Relaxed structures: F-43m ScPtSb(110) on P4mm BaTiO3(110)

3 cells of ScPtSb(110) on 4 of BaTiO3(110), with [1-1-2] along [001]; the film is strained by +4.0% and +2.4% in the plane and −2.4% along its normal. The learned potential PET-MAD placed the film on the substrate, for up to three pairs of terminations. DFT then relaxed up to 6 Å on each side of the interface, with the rest of the substrate held and the rest of the film rigid, and the same atoms of each slab alone.

The interface (28 Ba, 84 O, 30 Pt, 30 Sb, 30 Sc and 28 Ti atoms), relaxed in r2SCAN+rVV10:
230
Lattice="8.0758 0 0 0 11.2463 0 0 0 56" pbc="T T F"
O 1.973 1.396 7.614
O 6.011 1.396 7.614
O 1.973 7.019 7.614
O 6.011 7.019 7.614
Ba 4.036 5.618 8.635
Ba 8.074 5.618 8.635
Ba 4.036 11.241 8.635
Ba 8.074 11.241 8.635
O 3.964 2.929 8.796
O 8.002 2.929 8.796
O 3.964 8.552 8.796
O 8.002 8.552 8.796
Ti 2.059 2.592 8.878
Ti 6.097 2.592 8.878
Ti 2.059 8.215 8.878
Ti 6.097 8.215 8.878
O 1.956 4.353 10.12
O 5.994 4.353 10.12
O 1.956 9.976 10.12
O 5.994 9.976 10.12
O 1.985 1.456 10.284
O 6.023 1.456 10.284
O 1.985 7.079 10.284
O 6.023 7.079 10.284
Ba 0.016 2.79 11.634
Ba 4.054 2.79 11.634
Ti 2.103 5.542 11.59
Ti 6.141 5.542 11.59
O 3.947 5.612 11.588
O 7.985 5.612 11.588
Ba 0.016 8.413 11.634
Ba 4.054 8.413 11.634
Ti 2.103 11.165 11.59
O 3.947 11.236 11.588
Ti 6.141 11.165 11.59
O 7.985 11.236 11.588
O 1.974 1.406 13.016
O 6.012 1.406 13.016
O 1.974 4.217 13.016
O 6.012 4.217 13.016
O 1.974 7.029 13.016
O 6.012 7.029 13.016
O 1.974 9.841 13.016
O 6.012 9.841 13.016
Ba 0.013 0 14.422
Ba 4.051 0 14.422
Ti 2.087 2.812 14.422
O 3.953 2.812 14.422
Ti 6.125 2.812 14.422
O 7.991 2.812 14.422
Ba 0.013 5.623 14.422
Ba 4.051 5.623 14.422
Ti 2.087 8.435 14.422
O 3.953 8.435 14.422
Ti 6.125 8.435 14.422
O 7.991 8.435 14.422
O 1.974 1.406 15.828
O 6.012 1.406 15.828
O 1.974 4.217 15.828
O 6.012 4.217 15.828
O 1.974 7.029 15.828
O 6.012 7.029 15.828
O 1.974 9.841 15.828
O 6.012 9.841 15.828
Ti 2.087 0 17.233
O 3.953 0 17.233
Ti 6.125 0 17.233
O 7.991 0 17.233
Ba 0.013 2.812 17.233
Ba 4.051 2.812 17.233
Ti 2.087 5.623 17.233
O 3.953 5.623 17.233
Ti 6.125 5.623 17.233
O 7.991 5.623 17.233
Ba 0.013 8.435 17.233
Ba 4.051 8.435 17.233
O 1.974 1.406 18.639
O 6.012 1.406 18.639
O 1.974 4.217 18.639
O 6.012 4.217 18.639
O 1.974 7.029 18.639
O 6.012 7.029 18.639
O 1.974 9.841 18.639
O 6.012 9.841 18.639
Ba 0.013 0 20.045
Ba 4.051 0 20.045
Ti 2.087 2.812 20.045
O 3.953 2.812 20.045
Ti 6.125 2.812 20.045
O 7.991 2.812 20.045
Ba 0.013 5.623 20.045
Ba 4.051 5.623 20.045
Ti 2.087 8.435 20.045
O 3.953 8.435 20.045
Ti 6.125 8.435 20.045
O 7.991 8.435 20.045
O 1.985 1.408 21.525
O 6.004 1.413 21.495
O 1.97 4.213 21.495
O 6.009 4.213 21.524
O 1.971 7.014 21.463
O 6.012 7.029 21.522
O 1.99 9.841 21.529
O 6.018 9.853 21.476
Ti 6.098 0.003 22.779
Ba 0.005 2.81 22.831
Ti 2.066 5.638 22.775
Ti 6.092 5.628 22.845
Ba 0.012 8.449 22.833
O 7.987 0.021 22.9
Ba 4.026 2.805 22.886
O 3.948 5.617 22.886
O 7.986 5.615 22.898
Ba 4.041 8.441 22.85
Ti 2.092 11.242 22.885
O 3.978 11.245 22.93
O 1.972 7.047 24.23
O 6.005 1.372 24.35
O 6.01 9.838 24.267
O 2.016 1.431 24.413
O 5.965 4.22 24.427
O 1.954 4.265 24.359
O 5.991 6.997 24.409
O 1.946 9.889 24.413
Ba 0.008 0.015 25.634
Ti 6.119 2.696 25.601
Ti 1.958 2.934 25.614
Ba 8 5.663 25.617
Ti 2.063 8.298 25.588
O 3.921 8.441 25.634
O 7.987 8.415 25.614
Ti 6.141 8.586 25.576
O 8.04 2.799 25.666
Ba 4.011 5.661 25.651
O 3.921 2.856 25.8
Ba 4.072 11.178 25.82
O 1.823 6.968 26.943
O 6.198 9.79 27.037
O 5.63 1.782 27.154
O 2.226 4.003 27.279
Sc 4 2.78 27.964
Sc 1.893 5.651 28.428
Sb 1.795 0.644 28.498
Sb 7.15 4.244 28.726
Pt 1.897 9.164 28.69
Sc 7.218 10.002 28.726
Sb 4.364 7.959 28.777
Pt 7.352 1.479 28.851
Pt 4.677 5.33 28.869
Pt 3.177 1.539 30.731
Sb 0.539 8.039 30.747
Sb 5.793 0.607 30.789
Sc 0.55 2.455 30.809
Sb 3.208 4.269 30.848
Pt 5.877 9.015 30.823
Sc 3.225 10.012 30.75
Pt 0.583 5.27 30.884
Sc 6.046 6.258 30.896
Sb 1.843 0.573 32.963
Pt 7.245 1.502 33
Sc 4.583 2.436 32.957
Sb 7.225 4.295 33.009
Pt 4.573 5.247 33.01
Sc 1.909 6.228 32.991
Sb 4.514 8.058 33.002
Pt 1.863 9.03 32.977
Sc 7.272 9.966 32.956
Sb 5.874 0.56 35.159
Pt 3.22 1.514 35.16
Sc 0.546 2.459 35.159
Sb 3.183 4.309 35.159
Pt 0.528 5.263 35.16
Sc 5.93 6.208 35.159
Sb 0.49 8.058 35.159
Pt 5.912 9.012 35.16
Sc 3.238 9.957 35.159
Sb 1.837 0.56 37.345
Pt 7.258 1.514 37.347
Sc 4.584 2.459 37.346
Sb 7.22 4.309 37.345
Pt 4.566 5.263 37.347
Sc 1.892 6.208 37.346
Sb 4.528 8.058 37.345
Pt 1.874 9.012 37.347
Sc 7.276 9.957 37.346
Sb 5.874 0.56 39.531
Pt 3.22 1.514 39.533
Sc 0.546 2.459 39.532
Sb 3.183 4.309 39.531
Pt 0.528 5.263 39.533
Sc 5.93 6.208 39.532
Sb 0.49 8.058 39.531
Pt 5.912 9.012 39.533
Sc 3.238 9.957 39.532
Sb 1.837 0.56 41.718
Pt 7.258 1.514 41.719
Sc 4.584 2.459 41.718
Sb 7.22 4.309 41.718
Pt 4.566 5.263 41.719
Sc 1.892 6.208 41.718
Sb 4.528 8.058 41.718
Pt 1.874 9.012 41.719
Sc 7.276 9.957 41.718
Sb 5.874 0.56 43.904
Pt 3.22 1.514 43.906
Sc 0.546 2.459 43.905
Sb 3.183 4.309 43.904
Pt 0.528 5.263 43.906
Sc 5.93 6.208 43.905
Sb 0.49 8.058 43.904
Pt 5.912 9.012 43.906
Sc 3.238 9.957 43.905
Sb 1.823 0.556 46.077
Pt 7.281 1.528 46.092
Sc 4.612 2.479 46.104
Sb 7.207 4.304 46.077
Pt 4.589 5.277 46.092
Sc 1.92 6.228 46.104
Sb 4.515 8.053 46.077
Pt 1.897 9.026 46.092
Sc 7.304 9.976 46.104
Pt 3.272 1.56 48.072
Sc 0.643 2.538 48.137
Pt 0.58 5.309 48.072
Sc 6.027 6.287 48.137
Pt 5.964 9.057 48.072
Sc 3.335 10.036 48.137
Sb 5.917 0.606 48.426
Sb 3.225 4.355 48.426
Sb 0.533 8.104 48.426

The strained slab of F-43m ScPtSb(110) alone (30 Pt, 30 Sb and 30 Sc atoms), relaxed in r2SCAN+rVV10:
90
Lattice="8.0758 0 0 0 11.2463 0 0 0 33.6" pbc="T T F"
Sb 1.884 0.635 6.844
Sb 7.268 4.384 6.844
Sb 4.576 8.133 6.844
Sc 4.662 2.555 7.108
Sc 1.97 6.303 7.108
Sc 7.354 10.052 7.108
Pt 7.25 1.554 7.21
Pt 4.558 5.303 7.21
Pt 1.866 9.052 7.21
Sc 0.56 2.493 9.137
Sc 5.944 6.241 9.137
Sc 3.252 9.99 9.137
Sb 5.837 0.564 9.184
Pt 3.254 1.566 9.182
Sb 3.145 4.313 9.184
Pt 0.562 5.315 9.182
Sb 0.453 8.062 9.184
Pt 5.946 9.063 9.182
Sb 1.827 0.582 11.331
Pt 7.237 1.531 11.348
Sb 7.211 4.33 11.331
Pt 4.545 5.28 11.348
Sb 4.519 8.079 11.331
Pt 1.853 9.029 11.348
Sc 4.586 2.49 11.352
Sc 1.894 6.239 11.352
Sc 7.278 9.987 11.352
Sb 5.855 0.577 13.518
Pt 3.2 1.53 13.52
Sc 0.526 2.475 13.519
Sb 3.163 4.325 13.518
Pt 0.508 5.279 13.52
Sc 5.91 6.224 13.519
Sb 0.471 8.074 13.518
Pt 5.892 9.028 13.52
Sc 3.218 9.973 13.519
Sb 1.817 0.577 15.704
Pt 7.238 1.53 15.706
Sc 4.564 2.475 15.705
Sb 7.201 4.325 15.704
Pt 4.546 5.279 15.706
Sc 1.872 6.224 15.705
Sb 4.509 8.074 15.704
Pt 1.854 9.028 15.706
Sc 7.256 9.973 15.705
Sb 5.855 0.577 17.891
Pt 3.2 1.53 17.892
Sc 0.526 2.475 17.891
Sb 3.163 4.325 17.891
Pt 0.508 5.279 17.892
Sc 5.91 6.224 17.891
Sb 0.471 8.074 17.891
Pt 5.892 9.028 17.892
Sc 3.218 9.973 17.891
Sb 1.817 0.577 20.077
Pt 7.238 1.53 20.079
Sc 4.564 2.475 20.078
Sb 7.201 4.325 20.077
Pt 4.546 5.279 20.079
Sc 1.872 6.224 20.078
Sb 4.509 8.074 20.077
Pt 1.854 9.028 20.079
Sc 7.256 9.973 20.078
Sb 5.855 0.577 22.263
Pt 3.2 1.53 22.265
Sc 0.526 2.475 22.264
Sb 3.163 4.325 22.263
Pt 0.508 5.279 22.265
Sc 5.91 6.224 22.264
Sb 0.471 8.074 22.263
Pt 5.892 9.028 22.265
Sc 3.218 9.973 22.264
Sb 1.803 0.572 24.436
Sb 7.187 4.32 24.436
Sb 4.495 8.069 24.436
Pt 7.261 1.544 24.451
Sc 4.593 2.495 24.464
Pt 4.569 5.293 24.451
Sc 1.901 6.244 24.464
Pt 1.877 9.042 24.451
Sc 7.284 9.992 24.464
Pt 3.252 1.576 26.431
Pt 0.56 5.325 26.431
Pt 5.944 9.073 26.431
Sc 0.624 2.554 26.497
Sc 6.008 6.303 26.497
Sc 3.316 10.052 26.497
Sb 5.898 0.622 26.785
Sb 3.206 4.371 26.785
Sb 0.514 8.12 26.785
